Relaxed structures: amorphous SiO2/HfO2 with an oxide layer of 75% In and 25% Zr

Each slab has the added oxide between SiO2 below and HfO2 above. Learned potentials melted, quenched and relaxed it. DFT then relaxed only its middle, for up to 12 steps.

A slab (Hf24In6O109Si24Zr2), relaxed in r2SCAN:
165
Lattice="10.5 0 0 0 10.5 0 0 0 29" pbc="T T F"
O 6.786 10.088 5.23
O 9.535 0.22 5.435
O 4.285 0.281 5.423
O 1.712 0.873 5.358
O 4.627 8.132 5.489
O 4.343 5.45 5.737
O 7.779 2.079 5.789
O 3.583 2.873 5.782
O 2.183 6.984 5.804
Si 5.308 9.598 5.84
Si 8.001 0.454 5.968
Si 3.167 1.306 5.991
O 9.868 6.897 6.114
Si 0.483 0.132 6.17
Si 3.774 6.914 6.201
O 8.024 4.979 6.381
O 0.832 9.074 6.443
Si 4.42 4.039 6.564
Si 0.841 7.464 6.592
Si 7.532 3.424 6.713
O 5.934 3.531 6.771
Si 8.569 6.41 7.003
O 7.524 7.674 7.245
O 5.565 9.463 7.437
O 7.997 10.326 7.497
O 0.487 0.898 7.616
O 3.092 1.121 7.596
O 3.866 6.94 7.845
Si 7.041 9.083 7.999
O 8.294 2.97 8.064
O 3.903 4.361 8.079
O 1.005 6.893 8.116
O 9.058 6.115 8.514
Si 1.804 0.98 8.561
Si 3.947 5.738 8.952
Si 10.288 6.962 9.213
Si 8.377 1.933 9.442
O 9.896 8.557 9.365
O 1.984 2.416 9.47
O 1.511 10.226 9.52
O 9.464 0.709 9.593
O 6.863 9.092 9.597
O 2.577 5.347 9.768
O 6.967 1.194 9.9
O 5.214 5.767 9.923
Si 10.438 9.968 9.978
Si 2.423 3.778 10.327
O 0.172 6.366 10.633
Si 6.412 10.312 10.585
O 8.797 2.893 10.667
O 4.818 0.003 10.9
O 3.957 3.643 10.971
Si 5.181 4.724 11.2
O 6.667 4.124 11.341
O 1.2 3.996 11.389
O 0.086 9.859 11.571
Si 0.301 5.288 11.849
Si 8.155 3.732 11.886
O 6.945 9.819 12.049
O 9.246 4.897 12.183
O 2.597 0.349 12.267
Si 4.199 0.472 12.346
O 4.96 5.683 12.478
Si 1.215 10.079 12.704
O 4.786 1.86 12.864
O 0.984 5.976 13.133
O 7.924 3.017 13.328
O 1.608 8.665 13.322
Si 6.351 9.459 13.531
O 4.719 9.93 13.601
O 0.492 0.656 13.698
O 6.37 7.921 13.972
In 6.254 2.161 14.256
Zr 5.486 6.059 14.279
O 7.181 0.02 14.46
O 0.168 3.322 14.463
Zr 1.739 7.101 14.573
Si 0.683 1.85 14.759
O 5.32 4.093 14.812
O 3.547 6.252 14.887
O 7.679 5.582 15.053
O 2.31 1.864 15.169
In 8.833 3.811 15.303
In 3.563 3.559 15.765
In 8.749 7.189 15.847
O 2.283 8.959 15.782
O 10.002 8.975 15.771
Hf 3.377 0.114 15.86
O 7.655 2.107 15.919
O 0.314 6.32 15.932
O 4.84 1.714 15.976
Hf 8.54 0.01 16.062
O 10.355 1.296 16.073
O 7.515 8.804 16.41
O 2.138 3.808 17.444
O 9.921 3.937 17.414
Hf 0.906 8.948 17.365
O 4.498 10.1 17.367
O 2.106 0.372 17.514
Hf 6.091 2.138 17.631
O 4.726 3.926 17.561
O 7.229 0.396 17.721
O 7.666 6.59 17.666
O 2.159 7.134 17.687
O 4.975 7.102 17.683
O 7.225 3.793 17.797
In 0.749 2.08 17.865
Hf 0.725 5.596 17.926
In 6.111 8.858 17.928
O 9.863 10.203 18.059
Hf 5.99 5.437 18.184
O 10.225 7.508 18.234
O 4.556 1.857 19.013
Hf 3.415 0.096 19.206
Hf 3.37 3.694 19.213
Hf 8.682 3.732 19.199
Hf 3.464 7.236 19.204
Hf 8.513 0.382 19.319
O 9.757 2.023 19.322
Hf 8.648 7.056 19.31
O 9.845 5.384 19.488
O 2.003 9.025 19.536
O 2.013 5.367 19.619
O 4.544 5.429 19.603
O 4.613 8.95 19.577
O 7.591 8.912 19.617
O 2.075 2.021 19.665
O 7.24 2.024 19.685
O 7.271 5.439 19.797
O 3.186 0.205 21.358
O 8.435 0.202 21.356
O 3.186 3.708 21.359
O 8.437 3.704 21.355
O 3.187 7.207 21.358
O 8.436 7.203 21.356
O 0.658 0.206 21.554
O 5.907 0.204 21.551
O 0.658 3.704 21.554
O 5.909 3.703 21.553
O 0.658 7.206 21.553
O 5.907 7.203 21.551
Hf 1.77 1.955 21.842
Hf 7.02 1.954 21.838
Hf 1.771 5.457 21.842
Hf 7.021 5.454 21.838
Hf 1.772 8.956 21.841
Hf 7.02 8.954 21.839
Hf 4.435 0.203 22.943
Hf 9.685 0.203 22.942
Hf 4.435 3.704 22.943
Hf 9.683 3.703 22.942
Hf 4.434 7.203 22.942
Hf 9.683 7.203 22.941
O 3.137 1.957 23.316
O 8.386 1.956 23.313
O 3.137 5.46 23.318
O 8.387 5.455 23.314
O 3.137 8.957 23.317
O 8.387 8.954 23.314
O 0.329 1.953 23.366
O 5.579 1.953 23.364
O 0.328 5.454 23.364
O 5.579 5.453 23.364
O 0.329 8.954 23.366
O 5.58 8.953 23.362

A slab (Hf24In6O109Si24Zr2), relaxed in r2SCAN:
165
Lattice="10.5 0 0 0 10.5 0 0 0 29" pbc="T T F"
O 10.209 9.089 5.411
O 7.659 10.104 5.401
O 9.969 1.146 5.498
O 5.818 1.536 5.516
O 5.078 9.391 5.476
O 4.571 6.675 5.592
O 2.568 8.235 5.611
O 1.618 2.688 5.761
Si 9.177 10.267 5.931
Si 6.171 0 5.977
O 4.926 4.071 5.962
O 2.42 5.132 6.002
Si 4.148 8.184 6.065
Si 1.2 8.951 6.125
O 1.77 10.483 6.137
O 7.561 3.459 6.15
Si 0.911 1.338 6.267
Si 6.017 2.934 6.355
Si 4.015 5.354 6.38
Si 1.333 4.062 6.596
O 10.188 4.301 6.602
Si 8.727 3.839 7.24
O 0.701 8.116 7.429
O 6.209 0.022 7.607
O 9.097 10.41 7.571
O 4.386 8.223 7.688
O 0.667 1.459 7.867
O 5.759 2.565 7.926
O 4.184 5.686 7.989
O 1.819 3.884 8.117
O 8.077 5.046 8.101
O 8.884 2.545 8.213
Si 9.695 1.157 8.457
Si 5.887 1.155 8.716
Si 4.749 7.035 8.748
O 6.361 6.863 8.958
Si 0.97 7.788 8.964
O 1.33 6.202 9.1
Si 7.311 5.645 9.383
O 4.546 0.772 9.508
Si 1.68 4.675 9.517
O 10.078 8.142 9.784
O 2.048 8.624 9.843
O 7.057 1.289 9.862
O 9.825 0.715 9.962
O 6.449 4.547 10.234
O 4.163 7.358 10.186
O 3.075 4.472 10.332
O 0.542 3.977 10.475
O 8.242 6.343 10.504
Si 3.167 8.331 11.009
Si 4.305 0.712 11.11
Si 10.135 8.109 11.412
O 3.556 9.85 11.438
Si 9.959 0.607 11.543
Si 7.075 1.359 11.493
O 3.517 2.055 11.499
Si 3.406 3.659 11.698
Si 6.366 4.29 11.846
O 0.663 6.964 11.8
O 5.704 0.638 11.946
Si 7.542 6.875 11.884
O 6.237 7.767 11.918
Si 0.581 3.424 12.02
O 0.001 9.637 11.952
O 8.415 0.67 12.113
O 0.424 1.786 12.055
O 7.071 2.858 12.104
O 4.8 4.232 12.29
O 8.783 7.855 12.386
O 3.15 7.665 12.505
O 2.068 3.843 12.629
O 7.186 5.451 12.661
O 9.931 4.022 12.936
In 5.079 7.991 13.59
In 1.406 6.971 13.663
In 8.837 9.217 14.331
O 6.829 9.288 14.478
O 0.204 8.424 14.635
O 5.251 6.319 14.804
In 9.866 4.151 14.938
O 9.467 0.689 15.066
O 0.355 5.862 15.136
O 4.411 9.309 15.054
O 2.697 7.131 15.269
O 5.939 1.483 15.742
O 3.646 3.674 15.663
O 7.901 4.024 15.726
O 2.431 0.661 15.77
In 6.881 5.95 15.941
O 8.416 7.457 15.852
Hf 7.92 1.776 16.001
In 2.645 9.07 16.006
Hf 3.653 5.569 16.197
Zr 5.907 9.977 16.216
Hf 0.545 0.915 16.482
O 9.896 2.741 16.514
Hf 10.233 7.342 16.496
Hf 3.783 2.116 16.806
O 0.775 9.224 16.918
O 7.831 10.342 16.913
O 5.183 5.78 17.388
O 1.879 2.26 17.532
O 2.331 5.658 17.633
O 10.142 5.659 17.685
O 7.629 2.321 17.874
O 7.596 5.746 17.893
O 6.029 8.669 17.852
O 4.956 0.542 18.067
Hf 8.669 4.107 18.07
O 2.997 9.037 18.166
O 4.675 3.083 18.314
O 10.404 0.645 18.381
O 9.71 8.348 18.514
Zr 7.913 9.161 18.703
Hf 1.104 5.465 19.12
Hf 1.08 9.209 19.051
Hf 6.092 2.06 19.172
Hf 6.047 5.912 19.228
Hf 0.977 2.173 19.32
O 10.108 3.7 19.337
Hf 4.621 9.046 19.298
O 7.201 0.274 19.729
O 7.088 3.96 19.681
O 4.545 7.202 19.658
O 1.585 7.371 19.728
O 2.028 0.391 19.812
O 2.114 3.837 19.788
O 7.27 7.472 19.775
O 0.704 2.127 21.369
O 5.955 2.13 21.373
O 0.709 5.63 21.372
O 5.958 5.628 21.372
O 0.707 9.132 21.372
O 5.957 9.131 21.374
O 3.232 2.129 21.571
O 8.483 2.128 21.569
O 3.236 5.628 21.57
O 8.485 5.629 21.567
O 3.235 9.129 21.57
O 8.484 9.129 21.576
Hf 2.122 0.378 21.855
Hf 7.372 0.379 21.859
Hf 2.122 3.879 21.856
Hf 7.371 3.878 21.856
Hf 2.124 7.378 21.856
Hf 7.373 7.378 21.858
Hf 4.707 2.128 22.96
Hf 9.959 2.127 22.957
Hf 4.71 5.627 22.959
Hf 9.958 5.627 22.957
Hf 4.709 9.129 22.959
Hf 9.962 9.127 22.96
O 0.757 0.38 23.329
O 6.005 0.38 23.331
O 0.754 3.878 23.327
O 6.005 3.877 23.329
O 0.756 7.38 23.328
O 6.006 7.377 23.33
O 3.564 0.379 23.382
O 8.816 0.38 23.384
O 3.563 3.879 23.385
O 8.813 3.879 23.38
O 3.565 7.379 23.381
O 8.815 7.376 23.384

A slab (Hf24In6O109Si24Zr2), relaxed in r2SCAN:
165
Lattice="10.5 0 0 0 10.5 0 0 0 30" pbc="T T F"
O 7.376 3.233 5.417
O 6.539 0.26 5.825
Si 7.037 1.801 6.202
O 9.09 5.178 6.318
O 6.461 5.6 6.371
Si 7.638 4.477 6.458
O 8.537 1.467 6.73
O 4.227 7.091 6.831
O 10.352 9.984 6.787
O 5.668 2.308 6.942
O 6.605 8.215 6.89
O 0.634 2.072 7.011
O 10.481 7.232 7.046
Si 6.073 9.755 7.042
Si 5.798 6.813 7.2
O 4.453 9.65 7.179
Si 9.944 0.983 7.317
O 2.06 8.692 7.312
O 3.15 3.108 7.408
O 0.946 4.693 7.419
Si 10.15 5.696 7.443
Si 3.575 8.362 7.649
Si 0.469 8.68 7.563
Si 1.544 3.213 7.748
O 7.687 3.846 7.956
Si 4.573 2.698 8.068
O 6.627 10.364 8.458
O 5.784 6.479 8.808
O 9.738 0.863 8.917
O 9.519 5.755 8.936
O 4.537 1.378 9.024
O 5.279 3.87 8.983
O 0.088 8.867 9.145
O 3.736 7.984 9.238
O 1.504 2.949 9.336
Si 6.876 3.673 9.341
Si 5.978 0.838 9.589
O 6.971 2.113 9.841
Si 10.397 10.307 9.914
Si 4.957 7.193 10.01
O 7.5 4.689 10.399
Si 8.839 5.617 10.362
O 1.256 0.54 10.465
Si 1.552 2.14 10.75
O 8.435 7.077 10.873
O 6.046 8.054 10.883
O 5.517 0.075 10.964
O 9.197 10.125 10.958
O 4.429 6.127 11.11
O 9.9 4.998 11.36
O 2.901 2.517 11.563
O 0.324 2.587 11.705
Si 7.28 7.621 11.842
O 3.08 9.778 12.177
Si 4.648 10.35 12.361
Si 10.246 3.887 12.459
O 4.999 3.954 12.46
Si 5.025 5.574 12.524
Si 9.266 9.824 12.521
O 6.648 6.269 12.708
O 8.076 8.705 12.775
O 0.296 9.29 12.752
Si 3.904 2.75 12.858
O 4.66 1.332 13.023
O 8.877 3.387 13.226
Si 1.89 9.328 13.218
O 8.951 0.665 13.345
O 0.766 4.627 13.443
O 5.343 9.298 13.365
O 2.129 7.819 13.786
O 4.347 6.133 13.851
Si 8.861 2.042 14.201
O 3.197 3.163 14.225
O 9.553 6.638 14.383
O 1.921 10.432 14.406
Zr 1.091 6.242 14.547
In 5.062 7.858 14.748
In 7.629 5.704 14.761
O 10.312 2.217 15.012
O 7.574 2.05 15.126
O 7.132 7.671 15.25
Hf 9.107 8.14 15.79
O 9.684 9.984 15.783
Hf 0.829 0.544 15.864
O 1.644 4.82 16.043
O 8.754 4.484 16.073
In 3.387 3.469 16.224
O 6.01 5.185 16.249
O 0.579 7.406 16.199
In 6.892 3.295 16.581
Hf 10.492 3.671 16.601
O 4.21 7.436 16.606
O 5.043 2.269 16.709
O 1.817 2.099 17.023
O 1.803 9.932 17.244
O 9.641 2.141 17.528
In 2.129 7.864 17.492
O 8.533 7.709 17.588
Zr 5.191 6.264 17.97
O 3.96 4.647 18.215
In 5.457 1.057 18.353
O 10.394 4.75 18.415
O 3.941 10.095 18.572
O 7.237 10.407 18.594
O 7.03 2.599 18.683
O 7.282 5.494 18.742
Hf 2.213 0.835 18.757
Hf 9.231 6.452 18.888
O 0.151 0.233 19.006
Hf 8.82 1.197 19
O 0.535 7.6 19.023
O 3.374 7.262 19.058
O 3.956 1.998 19.462
O 5.79 7.777 19.462
O 1.611 2.515 19.816
Hf 3.556 3.841 20.059
Hf 7.323 4.044 20.106
Hf 3.986 8.844 20.102
Hf 7.197 9.04 20.127
Hf 0.249 3.842 20.208
Hf 0.088 9.114 20.195
O 9.024 2.663 20.314
O 8.846 7.84 20.307
O 2.082 9.889 20.494
O 5.408 4.638 20.603
O 1.939 4.954 20.685
O 9.029 5.16 20.665
O 5.536 10.114 20.724
O 8.869 10.321 20.683
O 0.224 3.766 22.306
O 3.718 3.767 22.305
O 7.221 3.771 22.3
O 0.218 9.017 22.303
O 3.727 9.018 22.301
O 7.217 9.019 22.303
O 0.22 1.042 22.503
O 3.723 1.042 22.497
O 7.221 1.047 22.488
O 0.223 6.292 22.499
O 3.721 6.294 22.495
O 7.22 6.295 22.496
Hf 1.972 5.177 22.791
Hf 5.47 5.179 22.786
Hf 8.971 5.181 22.786
Hf 1.97 10.43 22.786
Hf 5.473 10.427 22.786
Hf 8.968 10.43 22.787
Hf 0.221 2.515 23.89
Hf 3.723 2.512 23.888
Hf 7.221 2.513 23.882
Hf 0.221 7.763 23.886
Hf 3.722 7.763 23.886
Hf 7.22 7.764 23.887
O 1.973 1.364 24.314
O 5.475 1.363 24.311
O 8.966 1.366 24.314
O 1.97 3.805 24.265
O 5.469 3.804 24.256
O 8.969 3.807 24.258
O 1.973 6.616 24.314
O 5.47 6.613 24.313
O 8.971 6.615 24.312
O 1.971 9.056 24.255
O 5.47 9.056 24.262
O 8.966 9.057 24.259

A slab (Hf24In6O109Si24Zr2), relaxed in r2SCAN:
165
Lattice="10.5 0 0 0 10.5 0 0 0 29" pbc="T T F"
O 6.931 1.698 5.298
O 6.355 4.455 5.527
O 7.755 9.486 5.522
O 8.863 3.273 5.647
O 6.727 7.056 5.797
Si 7.271 3.165 5.942
O 9.401 7.14 5.885
Si 6.895 0.259 6.099
O 0.881 2.665 6.135
O 5.298 10.439 6.101
O 4.234 6.1 6.212
Si 8.002 7.991 6.184
Si 5.842 5.8 6.343
O 1.516 6.285 6.35
O 3.029 1.208 6.719
O 3.01 3.944 6.742
Si 10.006 3.238 6.784
Si 2.876 5.554 6.935
Si 10.464 6.344 6.891
Si 2.219 2.569 7.053
O 10.113 4.796 7.23
Si 4.367 0.51 7.305
O 7.133 3.147 7.554
O 7.339 0.576 7.658
O 8.03 8.326 7.768
O 6.109 5.636 7.93
O 9.803 2.257 8.102
O 5.075 1.674 8.207
O 10.271 7.116 8.315
O 4.183 9.731 8.267
Si 6.678 1.872 8.425
O 2.779 5.827 8.535
O 1.797 2.549 8.633
Si 8.895 7.682 8.973
Si 0.407 1.951 9.235
Si 6.294 6.26 9.406
O 0.348 0.386 9.603
O 5.24 7.506 9.57
Si 4.934 9.131 9.632
O 7.815 6.737 9.675
O 7.033 2.354 9.934
O 6.449 9.783 9.945
O 9.337 8.767 10.013
Si 2.248 5.719 10.113
O 8.764 4.435 10.346
O 0.68 5.315 10.251
O 6.17 4.943 10.382
O 0.096 2.716 10.582
Si 7.313 3.811 10.674
Si 10.12 9.96 10.701
O 3.017 4.409 10.777
O 3.994 9.572 10.84
Si 10.228 4.238 11.011
O 2.409 7.137 10.964
Si 7.261 9.902 11.343
O 8.756 0.199 11.382
O 0.766 9.3 11.602
Si 3.083 3.216 11.872
O 2.155 1.845 11.991
O 4.561 2.568 12.122
Si 1.829 8.163 12.142
O 7.506 8.509 12.079
O 7.434 3.435 12.241
In 3.966 0.434 12.318
O 6.368 0.324 12.366
O 10.442 4.118 12.601
O 1.005 7.177 13.144
O 8.291 6.36 13.196
O 2.753 9.078 13.16
Zr 7.658 1.636 13.325
O 2.693 3.833 13.361
Si 7.967 7.881 13.505
Hf 0.895 2.675 13.691
O 9.601 1.75 13.799
In 7.337 4.803 13.95
O 5.383 5.292 14.056
O 9.397 8.505 14.083
Zr 4.641 3.551 14.203
O 4.327 0.406 14.416
O 6.503 2.698 14.468
Si 0.168 7.543 14.473
O 6.839 8.248 14.608
O 1.31 0.843 14.875
O 7.711 0.361 14.959
O 10.231 6.197 15.225
Hf 2.637 9.801 15.184
Hf 5.95 9.869 15.283
O 0.56 3.665 15.384
O 1.063 8.428 15.523
In 9.756 0.573 15.65
O 8.412 4.251 15.652
Si 9.958 4.752 15.849
O 4.311 8.726 15.816
O 4.154 3.311 15.992
O 9.543 9.712 17.214
O 2.482 9.748 17.298
O 6.296 9.899 17.262
O 9.626 1.944 17.356
O 10.047 4.74 17.463
O 2.551 1.825 17.709
O 6.036 2.202 17.687
In 7.899 3.143 17.655
O 2.567 7.244 17.737
O 6.118 7.351 17.725
O 2.513 4.437 17.799
O 9.531 7.316 17.751
Hf 0.81 8.443 17.823
Hf 4.262 8.406 17.84
Hf 4.114 3.133 17.914
In 0.88 3.181 18.04
Hf 7.862 8.53 18.002
O 7.744 4.861 18.796
O 4.631 4.742 19.045
Hf 6.115 0.742 19.134
O 4.377 9.951 19.119
Hf 2.538 0.517 19.178
In 9.577 0.648 19.197
Hf 2.533 5.827 19.212
Hf 9.644 5.87 19.208
O 0.83 9.853 19.237
Hf 6.122 6.014 19.263
O 7.767 9.925 19.363
O 7.823 1.998 19.604
O 0.771 4.742 19.636
O 0.827 7.231 19.581
O 0.856 1.886 19.692
O 4.327 1.913 19.662
O 4.323 7.224 19.651
O 7.865 7.261 19.688
O 2.587 0.823 21.323
O 6.09 0.823 21.323
O 9.585 0.817 21.32
O 2.581 6.071 21.321
O 6.088 6.074 21.318
O 9.59 6.067 21.319
O 2.588 3.348 21.511
O 6.087 3.349 21.509
O 9.587 3.343 21.515
O 2.587 8.598 21.512
O 6.087 8.6 21.51
O 9.589 8.594 21.512
Hf 0.837 2.229 21.804
Hf 4.337 2.232 21.804
Hf 7.836 2.23 21.805
Hf 0.837 7.478 21.805
Hf 4.335 7.484 21.801
Hf 7.836 7.481 21.8
Hf 2.587 4.816 22.903
Hf 6.087 4.816 22.9
Hf 9.587 4.815 22.903
Hf 2.587 10.065 22.904
Hf 6.088 10.066 22.903
Hf 9.587 10.063 22.903
O 0.835 0.855 23.275
O 4.337 0.857 23.275
O 7.838 0.857 23.279
O 0.838 3.664 23.33
O 4.338 3.666 23.329
O 7.834 3.667 23.33
O 0.834 6.105 23.28
O 4.335 6.107 23.271
O 7.836 6.108 23.271
O 0.838 8.914 23.331
O 4.338 8.915 23.331
O 7.836 8.915 23.326

A slab (Hf24In6O109Si24Zr2), relaxed in r2SCAN:
165
Lattice="10.5 0 0 0 10.5 0 0 0 29" pbc="T T F"
O 0.493 5.216 5.137
O 2.573 7.153 5.325
O 10.473 7.84 5.58
O 10.097 2.412 5.741
Si 1.056 6.641 5.763
O 5.292 7.533 5.845
O 3.752 9.564 5.877
O 7.954 8.522 5.99
Si 0.107 3.94 6.129
O 7.368 5.939 6.205
Si 3.743 7.962 6.177
O 5.491 1.182 6.344
Si 6.806 7.455 6.46
Si 9.496 8.738 6.532
O 10.063 10.273 6.467
O 2.925 1.389 6.616
Si 4.159 0.345 6.769
Si 9.605 1.288 6.849
O 1.523 3.655 6.833
O 8.011 1.134 6.877
O 6.892 3.44 6.997
O 9.396 4.462 7.067
Si 7.82 4.749 7.23
Si 6.64 1.864 7.275
O 1.114 6.364 7.355
Si 2.595 2.684 7.507
O 3.295 7.754 7.742
O 3.906 3.559 7.826
O 6.683 7.696 8.072
O 9.544 8.254 8.094
O 10.08 1.79 8.343
O 5.128 5.672 8.294
O 4.412 10.347 8.306
Si 2.109 6.927 8.487
O 7.615 5.301 8.749
O 6.284 1.548 8.84
O 2.072 2.208 8.943
Si 4.027 4.717 8.947
Si 6.416 6.373 8.957
O 2.718 5.632 9.243
Si 5.578 0.232 9.51
Si 0.494 2.389 9.524
Si 10.231 7.944 9.48
O 1.353 7.971 9.463
O 9.823 6.423 9.726
O 10.418 3.864 10.005
O 6.891 9.803 10.041
O 4.342 3.963 10.37
O 9.59 9.066 10.42
O 6.335 6.65 10.51
O 0.146 1.423 10.757
Si 9.973 5.237 10.794
O 4.823 0.572 10.908
Si 8.141 9.42 11.058
O 8.552 5.437 11.627
O 0.75 5.668 11.68
Si 7.347 6.551 11.799
Si 3.95 3.728 11.943
O 8.56 0.181 12.005
O 7.858 8.104 11.986
Si 9.755 1.332 12.11
O 4.744 8.789 12.236
O 2.693 2.723 12.268
O 3.347 5.216 12.397
Si 4.579 10.382 12.406
O 8.831 2.599 12.51
O 3.069 0.259 12.903
O 5.237 3.417 12.853
Si 1.79 5.632 12.896
O 6.33 6.217 12.97
In 6.933 2.261 13.135
O 0.513 1.13 13.15
Si 2.14 1.544 13.298
Zr 4.519 7.054 13.276
O 2.24 7.13 13.358
O 5.655 0.583 13.468
O 1.197 4.622 13.961
O 9.816 9.864 14.709
O 4.355 8.343 14.836
O 2.06 1.815 14.872
O 4.629 5.911 15.024
O 6.898 2.586 15.232
In 2.284 7.896 15.319
In 8.469 8.593 15.328
O 7.324 6.948 15.531
In 5.329 4.08 15.588
Hf 0.423 0.701 15.7
In 5.606 0.851 15.816
O 10.168 2.645 15.92
Hf 0.638 4.486 15.858
O 1.931 9.747 15.98
O 1.913 6.101 16.129
O 6.591 9.515 16.075
O 9.577 5.52 16.194
O 4.333 2.434 16.374
Hf 5.437 7.44 16.405
In 8.402 2.355 17.056
O 5.874 5.414 17.208
O 9.372 0.453 17.272
Hf 8.045 6.196 17.395
O 9.078 8.098 17.432
O 3.692 7.908 17.456
O 1.379 0.909 17.645
O 1.867 4.129 17.571
O 6.756 1.078 17.706
O 7.924 4.17 17.902
O 1.225 7.929 17.857
O 6.659 7.786 17.998
Hf 2.503 9.555 17.972
Hf 2.747 2.416 18.155
Hf 2.401 6.158 18.181
Zr 7.71 9.57 18.167
O 3.963 0.427 18.341
O 9.456 6.052 19.025
O 9.474 2.526 19.157
O 4.381 2.884 19.172
Hf 5.561 4.597 19.219
O 3.99 5.685 19.167
Hf 0.035 0.859 19.311
Hf 10.396 7.859 19.317
Hf 5.582 1.175 19.385
O 9.319 9.647 19.538
O 1.442 9.688 19.728
O 1.616 2.287 19.779
Hf 8.797 4.309 19.756
O 7.089 5.71 19.823
O 1.367 6.375 19.839
O 6.588 9.948 19.784
O 6.816 2.828 19.89
O 0.149 0.914 21.468
O 5.398 0.917 21.473
O 0.15 4.415 21.465
O 5.398 4.421 21.475
O 0.147 7.914 21.465
O 5.397 7.917 21.475
O 2.678 0.913 21.672
O 7.928 0.913 21.659
O 2.679 4.412 21.669
O 7.928 4.413 21.66
O 2.678 7.915 21.67
O 7.925 7.911 21.667
Hf 1.565 2.663 21.954
Hf 6.813 2.663 21.95
Hf 1.566 6.163 21.95
Hf 6.811 6.161 21.958
Hf 1.565 9.662 21.953
Hf 6.813 9.663 21.952
Hf 9.401 4.41 23.049
Hf 4.152 0.913 23.06
Hf 9.399 0.911 23.051
Hf 4.151 4.413 23.061
Hf 4.151 7.913 23.062
Hf 9.402 7.91 23.051
O 0.196 2.666 23.425
O 5.448 2.666 23.427
O 0.197 6.16 23.422
O 5.448 6.164 23.436
O 0.197 9.659 23.425
O 5.45 9.666 23.431
O 3.006 2.663 23.486
O 8.255 2.661 23.474
O 3.005 6.164 23.481
O 8.256 6.159 23.479
O 3.007 9.664 23.485
O 8.256 9.664 23.474

A slab (Hf24In6O109Si24Zr2), relaxed in r2SCAN:
165
Lattice="10.5 0 0 0 10.5 0 0 0 29" pbc="T T F"
O 1.396 0.926 5.234
O 4.021 1.155 5.275
O 2.792 8.955 5.28
O 6.609 2.054 5.429
O 0.823 3.657 5.539
Si 2.76 0.124 5.694
O 9.337 1.757 5.681
O 4.261 6.503 5.73
O 4.731 3.863 5.804
Si 0.438 2.083 5.924
Si 5.057 2.26 5.961
O 1.676 6.366 6.128
Si 2.963 7.455 6.111
O 9.622 5.495 6.34
Si 7.914 2.068 6.434
Si 0.707 5.04 6.477
Si 5.08 5.308 6.529
O 6.716 5.609 6.541
O 8.079 3.522 7.138
Si 8.201 5.135 7.11
O 2.84 0.066 7.313
O 0.707 1.94 7.506
O 7.493 1.018 7.625
O 5.08 1.998 7.574
O 3.342 8.028 7.588
O 5.368 9.921 7.888
O 1.086 4.467 7.99
O 4.499 5.243 8.058
Si 3.788 9.513 8.081
Si 6.01 0.874 8.303
O 8.447 5.785 8.567
Si 0.792 3.009 8.708
O 9.879 3.012 9.447
O 8.919 8.405 9.357
O 3.482 9.418 9.649
Si 4.624 5.415 9.652
Si 8.989 6.807 9.723
O 1.887 2.432 9.763
O 6.065 1.233 9.872
O 8.747 0.629 10.018
O 6.048 4.727 9.981
O 4.633 6.991 9.982
O 0.016 6.488 10.146
Si 8.41 9.565 10.415
O 6.801 9.178 10.505
Si 9.116 2.146 10.579
Si 3.671 8.143 10.617
O 3.606 4.67 10.696
O 7.858 3.13 10.833
O 3.84 1.179 11.046
O 2.275 7.491 10.98
Si 2.293 1.639 11.145
O 8.134 6.539 11.085
Si 5.38 1.321 11.335
Si 6.614 3.971 11.261
Si 0.969 6.679 11.444
O 1.53 0.327 11.599
O 1.392 5.183 11.929
O 4.461 8.69 11.912
Si 6.029 9.094 11.93
O 8.984 9.368 11.892
O 9.872 2.072 11.97
O 5.596 2.856 11.959
Si 2.768 4.368 12.069
O 2.363 2.816 12.293
O 5.995 0.201 12.371
O 6.711 5.064 12.504
Si 7.559 6.543 12.583
In 10.32 0.183 12.657
O 0.37 7.426 12.72
O 6.694 7.906 12.845
O 3.593 4.728 13.464
O 8.54 6.336 13.848
In 5.566 3.886 14.145
O 6.916 2.357 14.44
O 10.27 9.457 14.453
O 10.148 1.477 14.591
Zr 10.37 7.31 14.64
O 0.754 5.352 14.816
In 10.26 3.511 14.933
O 5.68 5.655 15.151
In 2.72 4.803 15.411
O 4.83 0.384 15.454
Si 10.192 0.166 15.555
Zr 6.649 1.017 15.734
O 4.458 3.135 15.85
In 7.508 5.939 15.833
In 3.054 1.308 15.948
O 1.629 3.045 15.933
O 8.567 4.041 15.98
O 1.238 7.756 16.026
O 8.658 0.013 16.227
O 8.874 7.473 16.233
O 1.173 0.146 16.339
O 6.716 2.198 17.458
O 3.107 4.843 17.53
O 6.556 7.494 17.628
Hf 1.656 8.806 17.605
O 6.553 10.041 17.65
O 10.158 2.151 17.684
O 3.385 7.554 17.688
Hf 8.303 8.801 17.692
O 3.36 10.096 17.686
O 6.723 4.745 17.778
O 3.145 2.269 17.884
Hf 4.954 3.448 17.888
O 10.261 4.715 17.855
Hf 8.511 3.471 17.987
O 10.204 9.437 18.034
Hf 1.349 3.338 18.095
Hf 4.954 8.686 18.157
O 1.306 7.213 19.021
O 8.574 7.202 19.095
Hf 10.184 0.674 19.22
Hf 3.185 6.132 19.169
Hf 6.711 6.137 19.243
Hf 3.178 0.827 19.33
Hf 6.72 0.855 19.262
Hf 10.222 6.057 19.317
O 8.419 1.945 19.425
O 5.033 2.006 19.385
O 1.35 1.928 19.549
O 4.847 4.725 19.574
O 4.971 7.248 19.609
O 8.322 9.923 19.648
O 1.546 4.704 19.713
O 8.428 4.7 19.711
O 1.562 9.951 19.674
O 4.949 9.963 19.753
O 3.206 0.587 21.365
O 6.695 0.587 21.366
O 10.196 0.587 21.363
O 3.204 5.835 21.364
O 6.698 5.837 21.364
O 10.2 5.838 21.363
O 3.202 3.306 21.554
O 6.704 3.307 21.556
O 10.2 3.307 21.552
O 3.2 8.557 21.563
O 6.694 8.556 21.565
O 10.196 8.558 21.566
Hf 1.452 4.421 21.841
Hf 4.952 4.423 21.841
Hf 8.451 4.421 21.842
Hf 1.448 9.669 21.847
Hf 8.444 9.67 21.849
Hf 4.947 9.674 21.852
Hf 3.2 1.835 22.948
Hf 6.7 1.835 22.95
Hf 10.198 1.834 22.946
Hf 3.198 7.081 22.952
Hf 6.694 7.081 22.953
Hf 10.197 7.08 22.953
O 1.448 0.535 23.319
O 4.948 0.539 23.329
O 8.445 0.535 23.322
O 1.448 5.782 23.319
O 4.949 5.784 23.323
O 8.448 5.784 23.321
O 1.449 2.977 23.366
O 4.951 2.981 23.367
O 8.453 2.979 23.372
O 1.448 8.224 23.375
O 4.945 8.228 23.381
O 8.444 8.225 23.377
